Relaxed point defects in BeSnP2 (I-42d)

Each is one defect in a periodic cell, named by the atoms that it adds and removes. Nearby atoms may have rearranged, and its site needn't be the most stable one. Unless it was free, the lattice is the bulk crystal's, which may come from another functional.

Li in place of one Be atom (Be31LiP64Sn32, charge -1), relaxed in r2SCAN:
128
Lattice="10.8164 10.8164 0 -10.8164 10.8164 0 0 10.8164 10.8748" pbc="T T T"
Be 5.404 5.416 0.003
Sn 2.702 8.101 0.003
Be -5.419 10.82 0
Sn -8.118 13.514 0.03
Sn -2.709 13.519 0.003
Sn -2.706 18.923 0.025
P -1.08 4.048 1.345
P -1.085 9.464 1.346
P 4.33 9.464 1.346
P -6.473 14.881 1.344
P 4.333 14.87 1.348
P -4.338 6.76 1.37
P 1.075 6.753 1.372
P -6.504 9.466 1.35
P -4.336 12.167 1.369
P 1.078 12.167 1.369
P 6.498 12.163 1.369
P -1.081 14.877 1.35
P -4.347 17.569 1.363
P 1.075 17.58 1.367
P -1.121 20.188 1.434
P -9.697 12.262 1.467
Sn -2.704 5.397 2.707
Be -5.418 8.124 2.713
Be -0.003 8.118 2.717
Be 5.41 8.117 2.718
Sn -8.12 10.833 2.724
Sn -2.711 10.811 2.721
Sn 2.706 10.809 2.721
Be -5.411 13.532 2.719
Be 0 13.53 2.717
Be 5.416 13.521 2.712
Sn -8.109 16.211 2.72
Sn -2.71 16.23 2.717
Sn 2.701 16.222 2.707
Sn -2.696 21.604 2.717
Be -10.801 13.569 2.761
Be -0.02 18.898 2.757
P -1.358 7.029 4.074
P -4.065 9.184 4.076
P 1.346 9.188 4.076
P -6.759 12.443 4.084
P -1.354 12.439 4.075
P 4.06 12.44 4.076
P -9.467 14.619 4.108
P -4.058 14.599 4.073
P 1.353 14.596 4.075
P 6.76 14.594 4.077
P -6.762 17.848 4.074
P -1.354 17.828 4.103
P 4.051 17.846 4.078
P -4.06 20.002 4.082
P 1.352 20.001 4.08
P -1.356 23.256 4.079
Be -2.707 8.121 5.433
Be 2.702 8.118 5.431
Sn -0.005 10.811 5.444
Be -8.112 13.531 5.443
Be -2.71 13.533 5.429
Be 2.699 13.524 5.433
Be 8.112 13.526 5.438
Sn -5.411 16.221 5.438
Sn -0.007 16.207 5.447
Sn 5.404 16.216 5.437
Be -2.711 18.935 5.441
Be 2.697 18.936 5.44
Sn -5.4 21.623 5.427
Sn -0.002 21.627 5.431
Sn 5.392 21.63 5.425
Sn -0.001 27.05 5.45
P -1.632 9.46 6.805
P -3.808 12.17 6.756
P 1.623 12.17 6.784
P -7.035 14.872 6.811
P -1.631 14.875 6.8
P 3.779 14.867 6.808
P -9.191 17.576 6.781
P -3.787 17.579 6.789
P 1.625 17.569 6.788
P 7.03 17.577 6.785
P -7.018 20.281 6.781
P -1.628 20.281 6.808
P 3.781 20.275 6.809
P -3.787 22.988 6.788
P 1.624 22.983 6.787
P -1.631 25.693 6.809
Be -2.75 10.841 8.109
Be -8.079 21.623 8.117
Sn -5.401 13.521 8.156
Sn -0.026 13.506 8.154
Be -8.111 16.235 8.154
Be -2.71 16.231 8.153
Be 2.695 16.221 8.16
Be 8.115 16.239 8.159
Sn -10.798 18.931 8.155
Sn -5.42 18.92 8.156
Sn -0.003 18.919 8.154
Sn 5.409 18.923 8.166
Be -2.707 21.641 8.155
Be 2.704 21.638 8.155
Sn -5.416 24.327 8.167
Sn -0.001 24.335 8.153
P -1.454 11.931 9.42
P -9.376 20.507 9.427
P 1.345 15.127 9.515
P -4.067 15.16 9.52
P -6.756 17.285 9.52
P -1.355 17.295 9.516
P 4.05 17.292 9.515
P 1.35 20.548 9.516
P -4.064 20.551 9.513
P 6.763 20.551 9.516
P -6.771 22.706 9.521
P -1.355 22.71 9.516
P 4.058 22.708 9.512
P -4.058 25.964 9.515
P 1.35 25.963 9.515
P -1.353 28.128 9.514
Sn -2.708 13.513 10.846
Sn -8.116 18.924 10.849
Li -0.001 10.837 10.873
Be -5.412 16.233 10.869
Be -0.001 16.223 10.873
Sn -2.712 18.921 10.871
Be -0.004 21.64 10.873
Be 5.412 21.642 10.873
Sn 2.705 24.332 10.872
Be -0.007 27.055 10.872

Li in place of one Be atom (Be31LiP64Sn32, atomic moments summing to 0.6 μB), relaxed in r2SCAN:
128
Lattice="10.8164 10.8164 0 -10.8164 10.8164 0 0 10.8164 10.8748" pbc="T T T"
Li 0.007 0.015 0.008
Be -5.411 5.413 0.001
Be 0.001 5.405 0.001
Be 5.408 5.412 0.005
Sn 2.703 8.102 0.005
Be -5.417 10.818 0
Be -0.002 10.819 0.002
Be 5.414 10.82 0.002
Sn -8.11 13.519 0.025
Sn -2.709 13.517 0.002
Sn 2.704 13.515 0.002
Be -0.004 16.232 0
Sn -2.707 18.918 0.029
P -6.504 9.467 1.346
P -1.083 9.463 1.349
P -1.083 4.057 1.351
P -4.339 6.764 1.372
P 1.077 6.755 1.374
P 4.332 9.463 1.35
P -4.334 12.166 1.369
P 1.079 12.166 1.372
P 6.496 12.162 1.373
P -6.469 14.885 1.35
P -1.08 14.875 1.352
P 4.334 14.872 1.35
P -4.345 17.568 1.37
P 1.073 17.581 1.369
P -1.123 20.196 1.436
P -9.686 12.281 1.478
Be -0.003 8.114 2.718
Be 5.408 8.112 2.721
Sn -2.708 10.81 2.722
Sn 2.709 10.809 2.723
Be -5.412 13.521 2.718
Be 0.001 13.526 2.718
Be 5.414 13.517 2.714
Sn -8.108 16.212 2.722
Sn -2.707 16.224 2.72
Sn 2.702 16.221 2.709
Sn 8.108 16.218 2.715
Be 5.394 18.935 2.714
Sn -2.699 21.603 2.726
Sn 2.701 21.637 2.726
Be -10.813 13.568 2.766
Be -0.023 18.892 2.756
P -1.356 7.031 4.077
P -4.065 9.185 4.076
P 1.349 9.187 4.078
P -6.758 12.444 4.087
P -1.35 12.439 4.077
P 4.061 12.442 4.077
P -9.466 14.621 4.11
P -4.059 14.596 4.078
P 1.354 14.599 4.077
P 6.758 14.596 4.08
P -6.762 17.848 4.077
P -1.357 17.831 4.103
P 4.051 17.847 4.079
P -4.063 20.002 4.087
P 1.348 20.003 4.082
P -1.359 23.259 4.083
Be -2.706 8.114 5.434
Be 2.705 8.113 5.434
Sn -0.002 10.809 5.444
Be -2.702 13.523 5.434
Be 2.704 13.523 5.434
Be 8.111 13.523 5.442
Sn -5.412 16.218 5.441
Sn -0.004 16.212 5.445
Sn 5.404 16.216 5.439
Be -2.709 18.931 5.444
Be 2.7 18.931 5.441
Sn -5.4 21.624 5.429
Sn -0.006 21.628 5.435
Sn 5.395 21.623 5.431
Be 2.704 24.337 5.446
Sn -0.003 27.047 5.453
P -1.627 9.456 6.806
P -3.801 12.173 6.768
P 1.627 12.172 6.782
P -7.036 14.87 6.812
P -1.632 14.881 6.798
P 3.78 14.87 6.81
P -9.189 17.574 6.782
P -3.789 17.581 6.791
P 1.627 17.573 6.79
P 7.031 17.578 6.786
P -7.016 20.282 6.782
P -1.628 20.282 6.81
P 3.781 20.276 6.812
P -3.787 22.989 6.79
P 1.623 22.982 6.791
P -1.632 25.692 6.812
Sn -0.013 13.519 8.146
Be -8.077 21.622 8.115
Be 8.069 21.626 8.116
Be -8.112 16.226 8.155
Be -2.71 16.228 8.155
Be 2.698 16.221 8.16
Be 8.113 16.234 8.16
Sn -10.795 18.923 8.157
Sn -5.419 18.921 8.159
Sn -0.002 18.92 8.156
Sn 5.41 18.918 8.166
Be -2.708 21.638 8.156
Be 2.702 21.634 8.158
Sn -5.412 24.329 8.166
Sn -0.002 24.334 8.157
Sn 5.412 24.334 8.163
P -1.455 11.957 9.411
P -9.379 20.514 9.422
P 1.35 15.135 9.518
P -4.069 15.164 9.52
P -6.758 17.288 9.52
P -1.354 17.297 9.517
P 4.053 17.294 9.518
P 1.351 20.549 9.519
P 6.762 20.547 9.521
P -4.062 20.553 9.515
P -6.769 22.709 9.52
P -1.355 22.708 9.518
P 4.056 22.705 9.517
P -4.057 25.965 9.517
P 1.351 25.962 9.517
P -1.353 28.128 9.518
Sn -8.123 18.922 10.85
Sn -2.715 13.52 10.861
Sn -2.711 18.921 10.872

Sb in place of one Sn atom (Be12P24SbSn11, atomic moments summing to 0.4 μB), relaxed in r2SCAN:
48
Lattice="2.7041 -8.1123 -5.4374 2.7041 8.1123 -5.4374 8.1123 -2.7041 5.4374" pbc="T T T"
Be 5.394 -2.713 -8.172
P 4.059 -3.78 -6.8
P 6.793 -1.678 -6.809
P 4.024 1.677 -6.82
Sn 5.409 -5.408 -5.436
Be 8.125 -2.726 -5.428
Sb 5.407 0.002 -5.438
Sn 10.812 -0.005 -5.428
P 3.778 -6.768 -4.081
P 7.038 -4.059 -4.071
P 12.446 -4.055 -4.078
P 3.74 -1.397 -4.058
P 9.179 -1.367 -4.072
P 3.774 4.055 -4.079
P 7.083 1.394 -4.049
Sn 5.413 -8.104 -2.713
Be 2.718 -5.408 -2.737
Be 8.117 -5.421 -2.732
Sn 5.417 -2.709 -2.702
Sn 10.807 -2.718 -2.713
Be 2.7 0.002 -2.721
Be 8.12 -0.022 -2.719
Sn 5.395 2.71 -2.709
Sn 10.813 2.701 -2.714
P 9.455 -9.749 -1.353
P 6.771 -6.48 -1.36
P 9.454 -4.351 -1.357
P 4.053 -4.342 -1.359
P 1.356 -1.077 -1.36
P 6.767 -1.074 -1.352
P 4.048 1.066 -1.354
P 9.467 1.062 -1.362
P 6.76 4.341 -1.367
Be 5.425 -5.399 -0.024
Be 10.809 -5.43 -0.027
Sn 2.709 -2.705 0.001
Sn 8.12 -2.708 0.006
Be 5.409 -0.003 -0.007
Be 10.803 0.001 0.008
Sn 8.113 2.7 -0.014
P 9.739 -6.757 1.365
P 6.481 -4.063 1.363
P 4.332 -1.346 1.365
P 9.745 -1.345 1.369
P 6.484 1.346 1.355
Be 5.407 -2.707 2.709
Sn 8.103 -0.001 2.725
Be 8.11 -2.71 5.428

Sb in place of one Sn atom (Be32P64SbSn31, charge +1), relaxed in r2SCAN:
128
Lattice="10.8164 10.8164 0 -10.8164 10.8164 0 0 10.8164 10.8748" pbc="T T T"
Be -5.407 5.415 0
Be 0.005 5.409 0.004
Be 5.409 5.418 -0.001
Sn -2.702 8.107 0.009
Sn 2.71 8.102 0.007
Be 0 10.824 0.005
Sn -2.71 13.523 0.007
Sn 2.703 13.512 0.008
Be -0.004 16.238 0.003
P -6.478 9.455 1.343
P -6.481 14.873 1.348
P -1.073 14.873 1.35
P 4.335 14.871 1.349
P -1.076 20.279 1.342
P -1.08 4.045 1.358
P -4.331 6.757 1.371
P 1.076 6.76 1.371
P -1.075 9.466 1.351
P 4.331 9.466 1.35
P -9.735 12.17 1.362
P -4.327 12.167 1.372
P 1.077 12.166 1.373
P 6.483 12.174 1.368
P -4.332 17.578 1.371
P 1.084 17.583 1.378
Sn -2.699 5.408 2.721
Sn 2.711 5.408 2.711
Be -5.403 8.118 2.721
Be 0.004 8.122 2.719
Be 5.406 8.118 2.717
Sn -8.085 10.838 2.694
Sn -2.7 10.812 2.722
Sn 2.705 10.81 2.722
Sn 8.092 10.786 2.698
Be -10.788 13.53 2.716
Be -5.4 13.533 2.715
Be 0.001 13.526 2.719
Be 5.41 13.528 2.722
Sn -2.706 16.217 2.712
Sn 2.706 16.212 2.72
Be -0.021 18.934 2.714
P -1.35 7.037 4.078
P -4.053 9.185 4.077
P 1.353 9.187 4.079
P -6.748 12.444 4.08
P -1.349 12.44 4.079
P 4.056 12.442 4.077
P -9.461 14.604 4.076
P -4.051 14.594 4.078
P 1.353 14.59 4.078
P 6.768 14.592 4.076
P -6.761 17.849 4.079
P -1.351 17.841 4.077
P 4.055 17.847 4.075
P -4.064 20 4.084
P 1.367 20.008 4.07
P -1.357 23.249 4.077
Sn 0.002 5.414 5.438
Be -2.702 8.123 5.437
Be 2.702 8.122 5.436
Sn -5.397 10.81 5.439
Sn 0.001 10.811 5.438
Sn 5.398 10.813 5.44
Be -8.107 13.538 5.413
Be -2.701 13.527 5.436
Be 2.704 13.526 5.438
Sn -5.408 16.218 5.43
Sn -0.001 16.208 5.438
Sn 5.41 16.218 5.447
Be -2.708 18.925 5.416
Sb 0.002 21.62 5.439
Be 2.717 18.932 5.458
Be -2.713 24.348 5.461
P -1.625 9.464 6.807
P -3.775 12.168 6.786
P 1.628 12.167 6.785
P -7.035 14.865 6.812
P -1.627 14.869 6.81
P 3.782 14.869 6.808
P -9.186 17.579 6.787
P -3.78 17.58 6.79
P 1.631 17.568 6.782
P 7.037 17.581 6.785
P -7.038 20.28 6.809
P -1.622 20.269 6.816
P 3.791 20.279 6.809
P -3.79 22.987 6.79
P 1.619 22.995 6.788
P -1.629 25.699 6.805
Be -2.699 10.823 8.155
Be 2.704 10.826 8.155
Sn -5.4 13.512 8.157
Sn 0.004 13.512 8.154
Be -8.11 16.233 8.152
Be -2.703 16.229 8.153
Be 2.71 16.228 8.158
Be 8.111 16.239 8.158
Sn -10.815 18.925 8.154
Sn -5.413 18.923 8.156
Sn 0.027 18.899 8.181
Sn 5.414 18.92 8.164
Be 2.708 21.617 8.158
Be -2.705 21.666 8.16
Sn -5.41 24.338 8.165
Sn -0.025 24.355 8.179
P -1.349 11.889 9.514
P -4.055 15.145 9.517
P 1.352 15.143 9.514
P -6.759 17.295 9.516
P -1.359 17.292 9.522
P 4.056 17.298 9.516
P -4.046 20.546 9.508
P -9.463 20.554 9.513
P 1.355 20.552 9.523
P 6.762 20.556 9.515
P -6.759 22.705 9.515
P -1.354 22.709 9.525
P 4.047 22.71 9.508
P -4.054 25.965 9.516
P 1.362 25.964 9.519
P -1.35 28.117 9.515
Be 0.002 10.824 10.869
Sn -2.702 13.512 10.869
Sn 2.711 13.523 10.869
Sn -8.114 18.923 10.867
Sn 8.107 18.919 10.87
Be -5.402 21.647 10.87
Be 5.403 21.637 10.87

Sb in place of one Sn atom (Be32P64SbSn31, charge -1), relaxed in r2SCAN:
128
Lattice="10.8164 10.8164 0 -10.8164 10.8164 0 0 10.8164 10.8748" pbc="T T T"
Be -5.408 5.42 0
Be 5.408 5.412 0
Be -5.417 10.825 0.002
Be 5.415 10.822 0.003
Be 10.812 10.822 0.005
Sn -8.12 13.507 0.012
Sn 8.107 13.518 0.009
Sn -2.702 18.922 0.007
Sn 2.704 18.925 0.006
P -1.074 4.08 1.331
P -1.078 9.465 1.348
P 4.333 9.462 1.347
P -1.081 14.869 1.348
P -4.33 6.764 1.375
P 1.08 6.756 1.373
P -6.491 9.478 1.353
P -9.747 12.16 1.383
P -4.33 12.166 1.367
P 1.082 12.168 1.37
P 6.469 12.164 1.355
P -6.489 14.87 1.351
P 4.33 14.881 1.355
P -4.329 17.569 1.372
P 1.068 17.568 1.357
P -1.083 20.286 1.361
Be -0.026 2.726 2.697
Be -5.415 8.128 2.718
Be 0 8.118 2.718
Be 5.404 8.115 2.716
Sn -2.707 10.808 2.724
Sn 2.711 10.811 2.72
Sn 8.1 10.832 2.717
Be -5.406 13.527 2.719
Be 0.002 13.529 2.718
Be 5.412 13.527 2.714
Sn -8.114 16.212 2.731
Sn -2.704 16.212 2.73
Sn 2.699 16.232 2.722
Sn 8.114 16.216 2.724
Be 0.006 18.928 2.71
Sn 2.692 21.612 2.746
P -1.459 23.354 3.989
P -1.349 7.03 4.082
P -4.063 9.185 4.086
P 1.353 9.185 4.077
P -6.763 12.447 4.076
P -1.354 12.442 4.077
P 4.059 12.444 4.08
P -9.471 14.571 4.074
P -4.066 14.592 4.084
P 1.349 14.6 4.08
P 6.767 14.582 4.076
P -6.76 17.847 4.077
P -1.354 17.855 4.071
P 4.039 17.87 4.076
P 1.394 19.907 4.052
P -4.055 19.996 4.065
Be -2.706 8.116 5.44
Be 2.705 8.12 5.435
Sn -0.002 10.811 5.438
Be -8.098 13.542 5.441
Be -2.711 13.528 5.437
Be 2.703 13.533 5.438
Be 8.094 13.541 5.435
Sn -0.003 16.23 5.439
Sn 5.407 16.226 5.411
Be -2.711 18.93 5.428
Be 2.708 18.927 5.448
Sn -5.397 21.627 5.432
Sn 5.391 21.627 5.445
Sb 0.013 21.67 5.433
Sn -0.002 27.019 5.438
Sn -5.411 16.224 5.463
P -1.629 9.463 6.81
P -3.786 12.167 6.788
P 1.626 12.17 6.787
P -7.047 14.864 6.812
P -1.629 14.874 6.805
P 3.784 14.877 6.803
P -9.188 17.572 6.782
P -3.761 17.589 6.786
P 1.636 17.57 6.796
P 7.04 17.567 6.787
P -1.689 20.225 6.831
P -7.03 20.282 6.804
P 3.769 20.277 6.823
P -3.769 22.982 6.788
P -1.626 25.673 6.815
P 1.76 23.058 6.875
Sn 5.41 13.513 8.144
Sn -0.003 18.931 8.137
Sn 5.416 18.918 8.149
Sn 0.035 24.327 8.149
Be -2.704 10.826 8.158
Be 2.705 10.822 8.155
Sn -0.001 13.519 8.156
Be -8.113 16.231 8.159
Be -2.696 16.24 8.158
Be 2.711 16.225 8.159
Be 8.118 16.227 8.155
Sn -5.397 18.926 8.151
Be -2.701 21.628 8.157
Be 2.733 21.653 8.187
Sn 5.403 24.33 8.158
Sn 0.001 29.734 8.153
P -1.354 11.893 9.52
P -4.055 15.147 9.512
P 1.354 15.143 9.519
P -6.758 17.304 9.513
P -1.34 17.303 9.513
P 4.061 17.297 9.517
P 6.762 20.546 9.514
P -9.467 20.55 9.516
P -4.062 20.56 9.522
P 1.353 20.552 9.51
P -6.762 22.708 9.516
P -1.339 22.704 9.503
P 4.078 22.705 9.541
P -4.056 25.955 9.514
P 1.349 25.968 9.524
P -1.352 28.112 9.518
Be -0.001 16.245 10.867
Sn -2.703 18.922 10.869
Sn 2.702 18.922 10.873
Be 0.002 21.64 10.872
Sn -2.699 24.323 10.866
Sn 2.708 24.336 10.873
Be -0.002 27.042 10.873

V in place of one Sn atom (Be12P24Sn11V, charge +1), loosely relaxed in r2SCAN:
48
Lattice="2.7041 -8.1123 -5.4374 2.7041 8.1123 -5.4374 8.1123 -2.7041 5.4374" pbc="T T T"
Be 5.388 -2.709 -8.141
Sn 8.086 0.022 -8.126
P 4.051 -3.794 -6.795
P 6.675 -1.536 -6.679
P 4.172 1.529 -6.684
V 5.421 0 -5.453
Sn 5.409 -5.401 -5.432
Be 8.126 -2.723 -5.406
Be 2.697 2.705 -5.403
P 3.912 -1.23 -4.208
P 6.911 1.249 -4.198
P 3.781 -6.765 -4.085
P 7.039 -4.057 -4.071
P 12.458 -4.069 -4.09
P 9.242 -1.377 -4.056
P 3.784 4.065 -4.068
Be 2.738 -5.4 -2.736
Be 8.119 -5.414 -2.721
Sn 5.439 -2.663 -2.742
Sn 10.86 -2.741 -2.683
Be 8.127 -0.053 -2.719
Be 2.7 0.032 -2.731
Sn 5.366 2.661 -2.724
Sn 10.809 2.705 -2.724
Be 8.095 5.395 -2.728
P 9.448 -9.756 -1.356
P 6.775 -6.488 -1.353
P 4.055 -4.29 -1.392
P 9.452 -4.333 -1.35
P 1.371 -1.085 -1.389
P 9.468 1.057 -1.374
P 6.745 4.304 -1.389
P 6.758 -1.069 -1.341
P 4.031 1.061 -1.343
Be 5.41 -5.407 -0.051
Sn 8.133 -8.109 0.002
Be 10.812 -5.412 -0.031
Sn 2.705 -2.693 -0.002
Sn 8.095 -2.717 0.007
Be 0.012 -0.006 -0.023
Be 5.389 -0.002 0.013
Sn 8.107 2.688 0
P 9.753 -6.747 1.375
P 6.457 -4.078 1.359
P 4.297 -1.351 1.393
P 9.715 -1.345 1.362
P 6.482 1.347 1.362
Sn 8.088 -0.008 2.73

V in place of one Sn atom (Be12P24Sn11V, charge -1, atomic moments summing to 1.8 μB), loosely relaxed in r2SCAN:
48
Lattice="2.7041 -8.1123 -5.4374 2.7041 8.1123 -5.4374 8.1123 -2.7041 5.4374" pbc="T T T"
Be 5.399 2.694 -8.154
Be 5.428 -2.703 -8.146
Sn 8.074 -0.023 -8.111
P 4.057 -3.785 -6.794
P 6.704 -1.588 -6.723
P 4.125 1.587 -6.726
V 5.422 0.002 -5.452
Sn 5.416 -5.408 -5.435
Be 2.706 -2.694 -5.437
Be 8.103 -2.714 -5.441
Sn 10.809 -0.001 -5.432
Be 2.717 2.697 -5.44
Be 8.108 2.691 -5.444
Sn 5.413 5.397 -5.437
P 3.842 -1.283 -4.155
P 3.788 -6.764 -4.075
P 7.028 -4.05 -4.066
P 12.441 -4.059 -4.066
P 9.208 -1.378 -4.065
P 6.986 1.294 -4.142
P 3.783 4.049 -4.072
Sn 5.422 2.66 -2.755
Be 8.11 -5.414 -2.729
Sn 5.384 -2.66 -2.749
Sn 10.854 -2.686 -2.668
Be 2.715 -0.015 -2.747
Be 8.106 -0.005 -2.742
Sn 10.815 2.699 -2.712
Be 8.101 5.398 -2.727
P 9.452 -9.748 -1.352
P 6.763 -6.489 -1.364
P 4.064 -4.319 -1.375
P 9.459 -4.338 -1.363
P 1.365 -1.085 -1.364
P 6.765 -1.079 -1.357
P 4.042 1.073 -1.362
P 9.461 1.068 -1.359
P 6.746 4.31 -1.373
Sn 8.113 -2.71 -0.007
Be 0.006 -0.008 -0.004
Be 5.398 -0.006 -0.008
Sn 8.115 2.707 -0.002
P 9.735 -6.758 1.361
P 6.489 -4.063 1.362
P 4.31 -1.346 1.376
P 9.726 -1.345 1.366
P 6.487 1.346 1.356
Sn 8.103 -0.001 2.733

V in place of one Sn atom (Be12P24Sn11V, atomic moments summing to 1 μB), loosely relaxed in r2SCAN:
48
Lattice="2.7041 -8.1123 -5.4374 2.7041 8.1123 -5.4374 8.1123 -2.7041 5.4374" pbc="T T T"
Be 5.398 -2.711 -8.15
Sn 8.083 -0.005 -8.121
P 4.052 -3.796 -6.794
P 6.667 -1.553 -6.719
P 4.156 1.536 -6.725
Be 8.094 2.677 -5.462
Sn 5.41 -5.407 -5.427
Be 2.713 -2.695 -5.449
Be 8.099 -2.711 -5.425
V 5.41 -0.007 -5.444
Be 2.711 2.68 -5.422
Sn 5.405 5.403 -5.434
P 3.783 -6.769 -4.078
P 7.036 -4.058 -4.067
P 12.438 -4.068 -4.079
P 9.222 -1.379 -4.063
P 3.889 -1.257 -4.145
P 6.925 1.247 -4.14
P 3.773 4.05 -4.074
Be 2.713 -5.414 -2.724
Be 8.112 -5.42 -2.721
Sn 5.41 -2.682 -2.734
Sn 10.841 -2.722 -2.68
Be 2.704 0.006 -2.733
Be 8.111 -0.042 -2.727
Sn 5.384 2.664 -2.738
Sn 10.807 2.694 -2.713
Be 8.09 5.39 -2.722
P 6.765 -6.494 -1.351
P 4.053 -4.316 -1.372
P 1.363 -1.091 -1.372
P 9.462 1.052 -1.362
P 6.732 4.308 -1.375
P 9.445 -9.757 -1.349
P 9.452 -4.343 -1.349
P 6.76 -1.089 -1.343
P 4.032 1.066 -1.349
Sn 8.122 -8.111 0.01
Sn 8.091 -2.73 0.011
Be 0.004 -0.012 -0.01
Be 5.392 -0.01 0.003
Sn 8.102 2.693 0.002
P 9.751 -6.748 1.372
P 6.457 -4.09 1.369
P 4.303 -1.355 1.383
P 9.713 -1.355 1.366
P 6.478 1.341 1.363
Sn 8.09 -0.011 2.733

Ge in place of one P atom (Be12GeP23Sn12, charge +1), loosely relaxed in r2SCAN:
48
Lattice="2.7041 -8.1123 -5.4374 2.7041 8.1123 -5.4374 8.1123 -2.7041 5.4374" pbc="T T T"
Be 5.427 -2.74 -8.149
Sn 8.143 -0.04 -8.054
P 4.495 1.442 -7.263
P 4.065 -3.758 -6.783
P 6.819 -1.737 -6.761
Be 2.736 -2.616 -5.488
Sn 5.527 -0.045 -5.467
Be 8.143 -2.786 -5.425
Sn 5.296 -5.365 -5.287
P 12.401 -4.198 -4.137
P 9.197 -1.372 -4.102
P 3.802 -1.276 -4.099
P 7.045 1.377 -4.071
P 3.822 4.049 -4.08
Ge 3.555 -7.008 -3.965
P 7.034 -4.046 -4.032
Sn 10.826 -2.763 -2.833
Be 8.128 -0.017 -2.757
Be 8.115 -5.395 -2.703
Sn 5.453 -2.606 -2.724
Be 2.717 0.045 -2.704
Sn 5.379 2.664 -2.674
Be 8.091 5.393 -2.738
Be 2.674 -4.964 -2.626
P 9.404 -9.75 -1.376
P 9.473 -4.269 -1.362
P 1.349 -1.045 -1.36
P 9.497 1.048 -1.422
P 6.778 4.285 -1.367
P 6.787 -6.466 -1.322
P 4.12 -4.201 -1.316
P 6.768 -0.997 -1.348
P 3.978 1.111 -1.269
Be 10.633 5.256 -0.095
Sn 8.117 -8.102 0.008
Be 5.434 -5.388 0.008
Sn 2.701 -2.634 0.032
Sn 8.106 -2.648 -0.016
Be 5.373 0.012 0.018
Sn 8.065 2.6 -0.032
Be 10.638 0.176 0.155
P 9.744 -6.648 1.293
P 6.493 -4.021 1.349
P 4.336 -1.339 1.394
P 9.729 -1.326 1.381
P 6.453 1.328 1.389
Sn 8.11 -5.36 2.713
Sn 8.093 0.016 2.763

Ge in place of one P atom (Be12GeP23Sn12, charge +3), relaxed in r2SCAN:
48
Lattice="2.7041 -8.1123 -5.4374 2.7041 8.1123 -5.4374 8.1123 -2.7041 5.4374" pbc="T T T"
Be 5.448 -2.695 -8.189
Sn 8.135 -0.087 -8.041
Be 5.172 2.964 -7.895
P 4.046 -3.705 -6.842
P 4.05 1.575 -6.777
P 6.749 -1.689 -6.748
Sn 5.449 -5.29 -5.548
Be 2.719 -2.667 -5.45
Be 8.102 -2.743 -5.421
Sn 5.436 -0.008 -5.406
Sn 10.775 -0.002 -5.385
Be 2.706 2.707 -5.422
Be 8.126 2.693 -5.433
Sn 5.433 5.4 -5.393
Ge 3.884 -7.096 -4.44
P 12.434 -4.063 -4.059
P 3.778 -1.337 -4.069
P 7.053 1.365 -4.077
P 3.795 4.049 -4.078
P 7.016 -4.049 -4.027
P 9.167 -1.374 -4.048
Be 8.092 -5.415 -2.714
Sn 5.393 -2.669 -2.706
Sn 10.78 -2.721 -2.7
Be 2.726 0.041 -2.746
Be 8.093 0.012 -2.72
Sn 5.435 2.717 -2.744
Sn 10.785 2.717 -2.71
Be 8.082 5.368 -2.725
P 9.412 -9.684 -1.376
P 6.763 -6.49 -1.352
P 4.071 -4.323 -1.35
P 4.079 1.104 -1.361
P 9.427 -4.34 -1.341
P 1.431 -1.025 -1.32
P 6.754 -1.048 -1.348
P 9.486 1.077 -1.342
P 6.774 4.335 -1.331
Be 10.505 5.124 -0.26
Sn 8.114 -2.665 0.006
Be 5.397 0.02 -0.003
Sn 8.076 2.666 -0.011
P 9.774 -6.748 1.34
P 6.49 -4.034 1.347
P 4.363 -1.341 1.36
P 9.738 -1.328 1.378
P 6.462 1.355 1.377
Sn 8.115 0.033 2.705

Ge in place of one P atom (Be12GeP23Sn12, charge +2, atomic moments summing to 0.6 μB), loosely relaxed in r2SCAN:
48
Lattice="2.7041 -8.1123 -5.4374 2.7041 8.1123 -5.4374 8.1123 -2.7041 5.4374" pbc="T T T"
Be 5.446 -2.746 -8.138
Sn 8.169 -0.097 -8.021
P 4.562 1.393 -7.335
P 4.036 -3.761 -6.785
P 6.824 -1.77 -6.737
Sn 5.538 -0.055 -5.458
Be 8.135 -2.821 -5.407
Sn 10.794 -0.002 -5.416
Sn 5.292 -5.376 -5.343
P 12.437 -4.171 -4.113
P 9.174 -1.383 -4.084
P 3.793 -1.277 -4.116
P 7.043 1.376 -4.068
P 3.831 4.053 -4.065
P 7.003 -4.074 -4.012
Ge 3.527 -7.047 -3.873
Sn 10.808 -2.765 -2.827
Be 8.105 -5.407 -2.694
Sn 5.433 -2.6 -2.729
Be 2.717 0.045 -2.725
Be 8.109 -0.018 -2.747
Sn 5.383 2.659 -2.672
Be 8.085 5.385 -2.744
Be 2.595 -4.901 -2.581
P 9.392 -9.745 -1.368
P 9.459 -4.277 -1.36
P 1.366 -1.046 -1.367
P 9.512 1.041 -1.421
P 6.779 4.285 -1.352
P 6.776 -6.477 -1.32
P 4.108 -4.203 -1.323
P 6.759 -1.001 -1.348
P 3.975 1.096 -1.268
Be 10.631 5.238 -0.162
Sn 8.091 2.607 -0.051
Be 5.421 -5.391 0.008
Be 10.83 -5.32 -0.049
Sn 2.705 -2.632 0.041
Sn 8.095 -2.649 -0.016
Be 5.379 0.021 0.009
Be 10.605 0.204 0.199
P 9.717 -6.638 1.289
P 6.479 -4.02 1.343
P 4.351 -1.337 1.387
P 9.715 -1.33 1.383
P 6.47 1.348 1.384
Sn 8.092 -5.348 2.709
Sn 8.079 0.008 2.756
